Relaxed point defects in SbLiAl2Te2 (I-4m2)

Each is one defect in a periodic cell, named by the atoms that it adds and removes. Nearby atoms may have rearranged, and its site needn't be the most stable one. Unless it was free, the lattice is the bulk crystal's, which may come from another functional.

Al in place of one Li atom (Al51Li24Sb25Te50, charge +2), relaxed in r2SCAN+rVV10:
150
Lattice="-10.7445 -10.7445 -9.5405 -10.7445 10.7445 -9.5405 10.7445 -10.7445 -9.5405" pbc="T T T"
Te -12.889 -8.593 -25.531
Te -8.61 -8.597 -25.533
Li -8.596 -10.737 -23.853
Li -8.599 -6.449 -23.851
Li -12.886 -6.446 -23.849
Te -10.742 -10.741 -22.172
Te -6.46 -10.74 -22.174
Te -10.746 -6.459 -22.169
Te -6.463 -6.459 -22.172
Al -2.138 -17.1 -20.648
Al -6.459 -12.874 -20.612
Al -2.157 -12.857 -20.633
Al -10.748 -8.601 -20.624
Al -6.436 -8.601 -20.624
Al -2.15 -8.598 -20.634
Al -15.037 -4.327 -20.607
Al -10.748 -4.316 -20.613
Al -6.46 -4.327 -20.608
Al -2.157 -4.343 -20.634
Sb -4.3 -12.895 -19.08
Sb -8.597 -8.602 -19.063
Sb -4.293 -8.601 -19.069
Sb -0.004 -8.599 -19.08
Sb -4.299 -4.306 -19.079
Sb -12.896 -0.003 -19.081
Sb -8.605 0 -19.078
Sb -12.885 -4.309 -19.042
Sb -8.611 -4.311 -19.041
Al -17.221 -2.144 -17.553
Al -4.28 -2.144 -17.55
Al -0.006 -19.343 -17.537
Al -4.278 -15.055 -17.55
Al -0.005 -15.028 -17.536
Al -4.263 -10.753 -17.526
Al -8.505 -10.736 -17.513
Al -0.002 -10.744 -17.524
Al -12.987 -6.469 -17.513
Al -8.507 -6.47 -17.513
Al -0.003 -6.456 -17.524
Al -4.262 -6.45 -17.525
Al -0.005 -2.172 -17.536
Al -12.909 -2.142 -17.518
Al -8.588 -2.142 -17.519
Te -2.144 -15.053 -15.988
Te 2.137 -15.057 -15.989
Te -2.138 -10.751 -15.962
Te 2.132 -10.751 -15.958
Te -2.138 -6.443 -15.96
Te 2.133 -6.443 -15.958
Te -10.746 -2.18 -15.977
Te -15.074 -2.123 -15.999
Te -6.426 -2.124 -15.994
Te -2.145 -2.136 -15.988
Te 2.137 -2.139 -15.988
Te -15.067 2.148 -15.997
Te -10.75 2.144 -15.971
Te -6.428 2.149 -15.993
Te -6.403 -10.772 -15.944
Te -10.746 -6.457 -15.887
Te -6.404 -6.423 -15.946
Li -6.385 -8.594 -14.377
Li -6.394 -12.94 -14.308
Li -2.134 -12.905 -14.307
Li 2.141 -12.908 -14.308
Al -10.75 -8.603 -14.311
Li -2.159 -8.594 -14.303
Li 2.157 -8.593 -14.302
Li -2.132 -4.279 -14.31
Li 2.144 -4.279 -14.31
Li -15.085 -4.244 -14.313
Li -6.393 -4.246 -14.31
Li -15.056 0.015 -14.313
Li -10.742 -0.01 -14.316
Li -6.427 0.016 -14.31
Li -2.139 0.009 -14.311
Li -15.058 4.289 -14.312
Li -10.743 4.306 -14.318
Li -6.427 4.291 -14.311
Li -10.74 -4.234 -14.243
Te -8.606 -8.597 -12.731
Te -0.005 -8.602 -12.65
Te -12.918 -4.253 -12.677
Te -8.571 -4.253 -12.675
Te -12.901 0.012 -12.659
Te -8.591 0.012 -12.66
Te -12.9 4.28 -12.663
Te -8.592 4.28 -12.664
Te -4.273 -12.925 -12.623
Te 0 -12.917 -12.625
Te 4.272 -12.924 -12.623
Te -4.33 -8.598 -12.646
Te 4.319 -8.599 -12.642
Te -4.272 -4.277 -12.626
Te 0.002 -4.282 -12.628
Te 4.277 -4.275 -12.626
Te -4.285 0.004 -12.633
Te -4.286 4.285 -12.632
Al -8.619 -10.839 -11.106
Al -4.293 -10.759 -11.102
Al -0.006 -10.75 -11.095
Al 4.28 -10.76 -11.099
Al 8.605 -10.839 -11.108
Al -0.004 -6.451 -11.099
Al -8.62 -6.357 -11.107
Al -4.293 -6.44 -11.102
Al 4.281 -6.439 -11.101
Al -8.599 -2.111 -11.093
Al -4.292 -2.131 -11.07
Al -0.003 -2.14 -11.076
Al -8.606 2.147 -11.094
Al -4.319 2.144 -11.083
Al -8.599 6.401 -11.094
Sb -6.46 -10.734 -9.578
Sb 6.449 -10.735 -9.577
Sb -6.462 -6.462 -9.579
Sb 6.45 -6.461 -9.578
Sb -10.751 -6.446 -9.556
Sb -2.15 -6.457 -9.543
Sb 2.141 -6.458 -9.54
Sb -10.749 -2.141 -9.549
Sb -6.454 -2.149 -9.541
Sb -2.139 -2.149 -9.503
Sb 2.135 -2.148 -9.503
Sb -6.462 2.145 -9.53
Sb -2.155 2.142 -9.524
Sb -10.749 6.431 -9.55
Sb -6.455 6.438 -9.54
Al -6.468 -8.599 -8.005
Al -2.155 -8.602 -7.984
Al 2.146 -8.601 -7.979
Al 6.458 -8.599 -8.005
Al -6.477 -4.31 -8.012
Al -2.166 -4.319 -7.981
Al 2.158 -4.317 -7.98
Al -6.49 -0.008 -7.986
Al -2.242 0.008 -7.972
Al -6.49 4.296 -7.985
Te -4.329 -4.325 -6.458
Te 4.321 -4.322 -6.456
Te -0.003 -4.277 -6.44
Te -4.345 -0.025 -6.404
Te -4.345 4.319 -6.403
Te 0.001 -0.006 -6.35
Li -4.346 -2.197 -4.77
Li -4.366 2.15 -4.831
Li 0.001 -2.22 -4.707
Te -2.152 2.15 -3.19
Te -2.174 -2.198 -3.136
Te 2.17 -2.198 -3.136
Sb -0.007 -0.008 -0.014

One Li vacancy (Al50Li24Sb25Te50, charge -1), relaxed in r2SCAN+rVV10:
149
Lattice="-10.7445 -10.7445 -9.5405 -10.7445 10.7445 -9.5405 10.7445 -10.7445 -9.5405" pbc="T T T"
Te -8.597 -12.887 -25.517
Te -8.597 -8.589 -25.517
Li -12.88 -6.434 -23.851
Li -8.583 -6.434 -23.85
Li -8.582 -10.731 -23.85
Te -6.438 -15.042 -22.181
Te -6.438 -10.747 -22.183
Te -15.036 -6.449 -22.184
Te -10.737 -6.449 -22.184
Te -6.438 -6.449 -22.185
Al -2.145 -17.255 -20.673
Al -6.457 -12.896 -20.624
Al -2.152 -12.915 -20.638
Al -10.747 -8.602 -20.619
Al -6.465 -8.6 -20.624
Al -2.157 -8.602 -20.631
Al -15.038 -4.305 -20.623
Al -10.748 -4.302 -20.629
Al -6.46 -4.305 -20.624
Al -2.154 -4.284 -20.638
Sb -8.601 -12.885 -19.068
Sb -4.301 -12.899 -19.08
Sb -0.004 -12.904 -19.079
Sb -8.602 -8.6 -19.066
Sb -4.307 -8.6 -19.08
Sb -0.005 -8.601 -19.08
Sb -12.89 -4.315 -19.071
Sb -8.607 -4.317 -19.069
Sb -4.304 -4.303 -19.081
Sb -0.006 -4.297 -19.08
Sb -12.898 -0.008 -19.08
Sb -8.598 -0.008 -19.081
Al -0.005 -19.343 -17.539
Al -4.3 -15.054 -17.535
Al -0.003 -15.062 -17.535
Al -0.005 -10.753 -17.528
Al -8.658 -10.741 -17.485
Al -4.317 -10.749 -17.522
Al -12.833 -6.457 -17.487
Al -8.663 -6.459 -17.484
Al -4.323 -6.45 -17.521
Al -0.005 -6.447 -17.529
Al -12.893 -2.163 -17.53
Al -8.603 -2.162 -17.531
Al -17.197 -2.145 -17.536
Al -4.299 -2.145 -17.537
Al -0.003 -2.137 -17.536
Te -6.446 -15.036 -15.98
Te -2.15 -15.035 -15.978
Te 2.148 -15.035 -15.976
Te -6.457 -10.732 -15.975
Te -2.153 -10.738 -15.975
Te 2.149 -10.736 -15.976
Te -15.03 -6.446 -15.976
Te -6.462 -6.449 -15.975
Te -2.155 -6.442 -15.979
Te 2.151 -6.44 -15.979
Te -10.745 -2.163 -15.972
Te -15.045 -2.144 -15.982
Te -6.446 -2.144 -15.983
Te -2.151 -2.144 -15.979
Te -15.04 2.155 -15.976
Te -10.746 2.153 -15.978
Te -6.45 2.154 -15.98
Te -2.153 2.155 -15.976
Te -10.743 -10.592 -15.907
Te -10.747 -6.595 -15.902
Li -10.726 -4.366 -14.353
Li -6.443 -12.874 -14.309
Li -2.14 -12.882 -14.31
Li 2.165 -12.88 -14.31
Li -6.509 -8.584 -14.268
Li -2.146 -8.583 -14.305
Li 2.17 -8.581 -14.307
Li -15.019 -4.293 -14.31
Li -6.442 -4.294 -14.309
Li -2.139 -4.286 -14.309
Li 2.164 -4.285 -14.309
Li -15.029 0.009 -14.311
Li -10.73 0.001 -14.314
Li -6.435 0.009 -14.311
Li -2.136 0.012 -14.31
Li -15.027 4.313 -14.309
Li -10.73 4.317 -14.314
Li -6.434 4.311 -14.311
Te -12.741 -8.594 -12.713
Te -8.736 -8.597 -12.718
Te 4.322 -8.597 -12.652
Te -8.597 -12.88 -12.644
Te -4.293 -12.899 -12.639
Te 0.007 -12.893 -12.645
Te 4.305 -12.897 -12.64
Te -4.31 -8.598 -12.648
Te 0.007 -8.597 -12.643
Te -12.875 -4.311 -12.645
Te -8.597 -4.316 -12.642
Te -4.291 -4.298 -12.637
Te 0.006 -4.301 -12.641
Te -12.886 -0.006 -12.645
Te -8.589 -0.007 -12.639
Te -4.293 -0.003 -12.642
Te 0.007 -0.005 -12.644
Te -12.884 4.298 -12.642
Te -8.589 4.3 -12.641
Al -8.604 -10.684 -11.131
Al -4.309 -10.746 -11.089
Al -0.004 -10.75 -11.091
Al 4.301 -10.744 -11.091
Al 8.599 -10.682 -11.131
Al -8.605 -6.516 -11.131
Al -4.309 -6.456 -11.088
Al -0.004 -6.451 -11.089
Al 4.301 -6.455 -11.091
Al -8.597 -2.175 -11.095
Al -4.293 -2.151 -11.08
Al -0.001 -2.153 -11.084
Al -8.596 2.144 -11.09
Al -4.286 2.144 -11.082
Al -8.6 6.463 -11.096
Sb 6.455 -10.743 -9.551
Sb -10.749 -6.455 -9.553
Sb 6.455 -6.454 -9.551
Sb -6.462 -10.743 -9.549
Sb -6.462 -6.458 -9.548
Sb -2.154 -6.451 -9.538
Sb 2.146 -6.45 -9.54
Sb -6.449 -2.153 -9.535
Sb -2.145 -2.142 -9.528
Sb -6.446 2.143 -9.539
Sb -2.148 2.145 -9.526
Sb -6.45 6.444 -9.54
Al -6.449 -8.601 -7.99
Al -2.153 -8.602 -7.989
Al 2.145 -8.601 -7.99
Al 6.443 -8.598 -7.994
Al -6.452 -4.311 -7.994
Al -2.147 -4.296 -7.988
Al 2.143 -4.295 -7.989
Al -6.433 -0.004 -7.979
Al -6.431 4.294 -7.983
Al -2.086 0.003 -7.947
Te -4.3 -4.292 -6.44
Te 0.001 -4.274 -6.429
Te -4.286 0.011 -6.436
Li -4.277 -2.13 -4.77
Li 0.012 -2.063 -4.807
Li -4.207 2.162 -4.732
Te -2.136 -2.137 -3.103
Sb -0.003 0.002 -0.012
